Relaxed crystal structures

Sr2SeBr2 (P-3m1), relaxed in r2SCAN+rVV10:
{"group": "P-3m1", "cell": {"a": 4.493, "c": 9.629}, "sites": [["Sr", "2d", "1/3", "2/3", 0.1853], ["Se", "1a", 0, 0, 0], ["Br", "2d", "1/3", "2/3", 0.6518]]}
